Relaxed structures from a DFT study of these cases:
- a layer of atomic F on the Al-terminated θ-CuAl2(001) surface; 5.5 F atoms/nm²
- subsurface interstitial F under the Al-terminated θ-CuAl2(001) surface
- inward diffusion of F at the Al-terminated θ-CuAl2(001) surface
- outward diffusion of F at the Al-terminated θ-CuAl2(001) surface
- the transition state for diffusion of F into the Al-terminated θ-CuAl2(001) surface

They can include metastable forms, forms that only their symmetry keeps from distorting, and reference structures, such as a clean host or a free molecule. Many lattices were held, and may come from another functional. Learned potentials proposed many of the starting structures, and made any amorphous part.

A slab (48 Al, 20 Cu and 4 F atoms), relaxed in rev-vdW-DF2 with the first 24 atoms held:
72
Lattice="8.5418 0 0 0 8.5418 0 0 0 25.7" pbc="T T F"
Al 2.135 0.783 5.5
Al 5.054 2.135 5.5
Al 7.758 2.135 5.5
Al 2.135 3.488 5.5
Al 6.406 5.054 5.5
Al 0.783 6.406 5.5
Al 3.488 6.406 5.5
Al 6.406 7.758 5.5
Cu 0 0 6.717
Cu 4.271 0 6.717
Cu 0 4.271 6.717
Cu 4.271 4.271 6.717
Al 6.406 0.783 7.934
Al 0.783 2.135 7.934
Al 3.488 2.135 7.934
Al 6.406 3.488 7.934
Al 2.135 5.054 7.934
Al 5.054 6.406 7.934
Al 7.758 6.406 7.934
Al 2.135 7.758 7.934
Cu 0 0 9.15
Cu 4.271 0 9.15
Cu 0 4.271 9.15
Cu 4.271 4.271 9.15
Al 5.043 2.135 10.346
Al 6.417 5.047 10.35
Al 6.417 7.766 10.35
Al 2.134 0.764 10.353
Al 7.796 2.135 10.378
Al 2.134 3.507 10.353
Al 0.768 6.406 10.383
Al 3.504 6.406 10.374
Cu 4.269 0.005 11.56
Cu 0.019 4.272 11.592
Cu 4.269 4.266 11.56
Cu 0.019 8.54 11.591
Al 6.421 0.786 12.694
Al 3.472 2.135 12.744
Al 6.421 3.485 12.695
Al 5.1 6.406 12.726
Al 0.784 2.135 12.799
Al 2.14 5.046 12.776
Al 7.769 6.406 12.778
Al 2.141 7.766 12.776
Cu 4.27 4.282 13.982
Cu 4.27 8.53 13.982
Cu 0.034 4.293 14.064
Cu 0.034 8.52 14.063
Al 5.07 2.136 15.067
Al 6.417 4.704 15.149
Al 3.427 6.406 15.078
Al 6.418 8.109 15.148
Al 2.149 0.812 15.197
Al 7.79 2.135 15.152
Al 2.149 3.463 15.198
Al 0.752 6.406 15.292
F 6.402 6.407 15.799
Cu 4.283 0.02 16.486
Cu 4.283 4.252 16.487
Cu 0.009 4.307 16.633
Cu 0.009 8.508 16.632
Al 2.192 5.102 17.439
Al 2.192 7.714 17.438
Al 6.414 0.855 17.497
Al 0.735 2.136 17.471
Al 3.723 2.136 17.474
Al 6.414 3.416 17.498
Al 4.652 6.407 17.576
Al 8.071 6.409 18.007
F 6.211 6.403 18.516
F 2.243 2.137 18.617
F 0.064 6.413 19.617

A slab (48 Al, 20 Cu and 4 F atoms), relaxed in rev-vdW-DF2 with the first 24 atoms held:
72
Lattice="8.5418 0 0 0 8.5418 0 0 0 25.7" pbc="T T F"
Al 2.135 0.783 5.5
Al 5.054 2.135 5.5
Al 7.758 2.135 5.5
Al 2.135 3.488 5.5
Al 6.406 5.054 5.5
Al 0.783 6.406 5.5
Al 3.488 6.406 5.5
Al 6.406 7.758 5.5
Cu 0 0 6.717
Cu 4.271 0 6.717
Cu 0 4.271 6.717
Cu 4.271 4.271 6.717
Al 6.406 0.783 7.934
Al 0.783 2.135 7.934
Al 3.488 2.135 7.934
Al 6.406 3.488 7.934
Al 2.135 5.054 7.934
Al 5.054 6.406 7.934
Al 7.758 6.406 7.934
Al 2.135 7.758 7.934
Cu 0 0 9.15
Cu 4.271 0 9.15
Cu 0 4.271 9.15
Cu 4.271 4.271 9.15
Al 6.407 5.049 10.344
Al 6.407 7.765 10.345
Al 2.138 0.77 10.355
Al 5.04 2.136 10.376
Al 7.778 2.136 10.376
Al 2.138 3.503 10.355
Al 0.767 6.407 10.374
Al 3.51 6.407 10.379
Cu 0.003 0 11.567
Cu 4.274 0.002 11.569
Cu 0.003 4.273 11.567
Cu 4.274 4.271 11.569
Al 0.801 2.137 12.747
Al 6.41 0.763 12.754
Al 3.479 2.137 12.755
Al 6.41 3.513 12.755
Al 2.14 5.059 12.758
Al 5.067 6.408 12.77
Al 7.75 6.408 12.765
Al 2.14 7.755 12.758
Cu 0.008 4.279 13.998
Cu 4.271 4.276 14.005
Cu 0.008 8.538 13.998
Cu 4.271 8.541 14.005
Al 5.083 2.138 15.077
Al 7.756 2.138 15.07
Al 2.134 0.808 15.155
Al 2.134 3.47 15.157
Al 6.411 5.097 15.182
Al 0.749 6.409 15.181
Al 3.531 6.409 15.184
Al 6.411 7.721 15.183
Cu 4.298 4.308 16.506
Cu 8.526 4.313 16.499
Cu 4.298 8.511 16.505
Cu 8.527 8.506 16.498
Al 6.411 0.856 17.398
Al 0.573 2.139 17.447
Al 3.585 2.139 17.381
Al 6.411 3.42 17.398
Al 2.142 5.117 17.365
Al 2.142 7.706 17.366
Al 4.676 6.41 17.87
Al 8.155 6.41 17.87
F 6.415 6.41 18.405
F 2.101 2.139 18.54
F 0.219 6.409 19.461
F 4.067 6.409 19.459

A slab (48 Al, 20 Cu and 4 F atoms), relaxed in rev-vdW-DF2 with the first 24 atoms held:
72
Lattice="8.5418 0 0 0 8.5418 0 0 0 25.7" pbc="T T F"
Al 2.135 0.783 5.5
Al 5.054 2.135 5.5
Al 7.758 2.135 5.5
Al 2.135 3.488 5.5
Al 6.406 5.054 5.5
Al 0.783 6.406 5.5
Al 3.488 6.406 5.5
Al 6.406 7.758 5.5
Cu 0 0 6.717
Cu 4.271 0 6.717
Cu 0 4.271 6.717
Cu 4.271 4.271 6.717
Al 6.406 0.783 7.934
Al 0.783 2.135 7.934
Al 3.488 2.135 7.934
Al 6.406 3.488 7.934
Al 2.135 5.054 7.934
Al 5.054 6.406 7.934
Al 7.758 6.406 7.934
Al 2.135 7.758 7.934
Cu 0 0 9.15
Cu 4.271 0 9.15
Cu 0 4.271 9.15
Cu 4.271 4.271 9.15
Al 7.772 2.136 10.346
Al 6.398 5.047 10.35
Al 6.398 7.766 10.35
Al 2.139 0.766 10.353
Al 5.019 2.136 10.376
Al 2.139 3.506 10.353
Al 0.771 6.407 10.374
Al 3.507 6.407 10.384
Cu 0.007 0.005 11.559
Cu 4.256 0 11.592
Cu 0.007 4.267 11.559
Cu 4.256 4.273 11.592
Al 6.397 0.786 12.695
Al 0.803 2.136 12.742
Al 6.397 3.485 12.695
Al 7.719 6.407 12.726
Al 3.49 2.136 12.799
Al 2.136 5.047 12.776
Al 5.049 6.407 12.78
Al 2.137 7.767 12.776
Cu 0.008 4.282 13.981
Cu 0.009 8.532 13.981
Cu 4.244 4.294 14.064
Cu 4.244 8.52 14.065
Al 7.748 2.136 15.067
Al 6.405 4.704 15.149
Al 0.85 6.407 15.078
Al 6.405 8.109 15.149
Al 2.131 0.81 15.201
Al 5.028 2.136 15.151
Al 2.131 3.461 15.2
Al 3.527 6.407 15.296
F 6.418 6.407 15.795
Cu 8.54 0.02 16.487
Cu 8.54 4.251 16.486
Cu 4.273 4.306 16.634
Cu 4.273 8.507 16.635
Al 2.091 5.099 17.439
Al 2.091 7.713 17.44
Al 6.411 0.856 17.499
Al 0.573 2.136 17.469
Al 3.558 2.136 17.481
Al 6.412 3.416 17.498
Al 8.182 6.406 17.583
Al 4.761 6.406 18.007
F 6.62 6.406 18.52
F 2.046 2.135 18.622
F 4.221 6.406 19.615

A slab (48 Al, 20 Cu and 4 F atoms), relaxed in rev-vdW-DF2 with the first 24 atoms held:
72
Lattice="8.5418 0 0 0 8.5418 0 0 0 25.7" pbc="T T F"
Al 2.135 0.783 5.5
Al 5.054 2.135 5.5
Al 7.758 2.135 5.5
Al 2.135 3.488 5.5
Al 6.406 5.054 5.5
Al 0.783 6.406 5.5
Al 3.488 6.406 5.5
Al 6.406 7.758 5.5
Cu 0 0 6.717
Cu 4.271 0 6.717
Cu 0 4.271 6.717
Cu 4.271 4.271 6.717
Al 6.406 0.783 7.934
Al 0.783 2.135 7.934
Al 3.488 2.135 7.934
Al 6.406 3.488 7.934
Al 2.135 5.054 7.934
Al 5.054 6.406 7.934
Al 7.758 6.406 7.934
Al 2.135 7.758 7.934
Cu 0 0 9.15
Cu 4.271 0 9.15
Cu 0 4.271 9.15
Cu 4.271 4.271 9.15
Al 6.391 5.03 10.344
Al 6.391 7.783 10.344
Al 2.14 0.762 10.361
Al 5.027 2.135 10.397
Al 7.763 2.135 10.357
Al 2.14 3.508 10.361
Al 0.784 6.406 10.363
Al 3.514 6.406 10.384
Cu 4.269 0.017 11.605
Cu 8.528 0.008 11.556
Cu 4.269 4.254 11.604
Cu 8.529 4.263 11.556
Al 0.822 2.135 12.736
Al 2.148 5.06 12.74
Al 7.651 6.406 12.652
Al 2.148 7.752 12.741
Al 6.395 0.776 12.781
Al 3.505 2.135 12.84
Al 6.396 3.494 12.781
Al 4.983 6.406 12.773
Cu 0.039 0.024 13.962
Cu 0.04 4.246 13.961
Cu 4.27 4.273 14.1
Cu 4.27 8.539 14.101
Al 0.56 6.406 14.943
Al 7.747 2.135 15.065
Al 2.149 0.819 15.231
Al 5.061 2.135 15.2
Al 2.149 3.451 15.23
Al 6.467 5.048 15.172
Al 6.467 7.764 15.173
Al 4.088 6.406 15.38
F 2.231 6.406 15.742
Cu 0.012 0.002 16.467
Cu 0.012 4.269 16.466
Cu 4.266 4.293 16.714
Cu 4.267 8.517 16.714
Al 6.427 3.423 17.45
Al 7.955 6.406 17.396
Al 6.427 0.847 17.452
Al 0.437 2.135 17.521
Al 3.485 2.133 17.498
Al 2.045 5.022 17.666
Al 2.045 7.791 17.668
Al 4.702 6.405 18.09
F 6.567 6.405 18.547
F 1.939 2.135 18.647
F 4.256 6.407 19.726

A slab (48 Al, 20 Cu and 4 F atoms), relaxed in rev-vdW-DF2 with the first 24 atoms held:
72
Lattice="8.5418 0 0 0 8.5418 0 0 0 25.7" pbc="T T F"
Al 2.135 0.783 5.5
Al 5.054 2.135 5.5
Al 7.758 2.135 5.5
Al 2.135 3.488 5.5
Al 6.406 5.054 5.5
Al 0.783 6.406 5.5
Al 3.488 6.406 5.5
Al 6.406 7.758 5.5
Cu 0 0 6.717
Cu 4.271 0 6.717
Cu 0 4.271 6.717
Cu 4.271 4.271 6.717
Al 6.406 0.783 7.934
Al 0.783 2.135 7.934
Al 3.488 2.135 7.934
Al 6.406 3.488 7.934
Al 2.135 5.054 7.934
Al 5.054 6.406 7.934
Al 7.758 6.406 7.934
Al 2.135 7.758 7.934
Cu 0 0 9.15
Cu 4.271 0 9.15
Cu 0 4.271 9.15
Cu 4.271 4.271 9.15
Al 2.141 0.771 10.358
Al 5.032 2.135 10.382
Al 7.755 2.136 10.351
Al 2.141 3.499 10.358
Al 6.396 5.044 10.353
Al 0.764 6.406 10.369
Al 3.501 6.406 10.383
Al 6.396 7.769 10.353
Cu 8.534 0 11.555
Cu 4.272 4.272 11.595
Cu 8.534 4.271 11.556
Cu 4.271 8.54 11.595
Al 0.804 2.135 12.704
Al 2.147 5.064 12.735
Al 7.715 6.406 12.737
Al 2.147 7.749 12.735
Al 6.395 0.78 12.75
Al 3.498 2.135 12.778
Al 6.395 3.491 12.75
Al 5.029 6.406 12.791
Cu 0.004 4.287 13.958
Cu 0.004 8.526 13.958
Cu 4.259 4.284 14.068
Cu 4.259 8.528 14.069
Al 7.738 2.135 15.04
Al 0.935 6.406 15.015
Al 2.12 0.832 15.088
Al 5.055 2.135 15.147
Al 2.12 3.436 15.086
Al 6.383 5.067 15.131
Al 6.383 7.746 15.131
Al 3.597 6.406 15.328
Cu 8.516 0.022 16.419
Cu 8.516 4.248 16.419
Cu 4.261 4.32 16.637
Cu 4.261 8.491 16.637
Al 7.712 6.405 17.111
Al 2.042 4.986 17.336
Al 2.041 7.824 17.336
Al 6.389 0.843 17.415
Al 3.435 2.134 17.395
Al 6.389 3.426 17.414
Al 0.379 2.135 17.528
Al 4.785 6.405 17.986
F 1.819 6.405 18.524
F 6.59 6.405 18.524
F 1.933 2.133 18.573
F 4.236 6.406 19.585
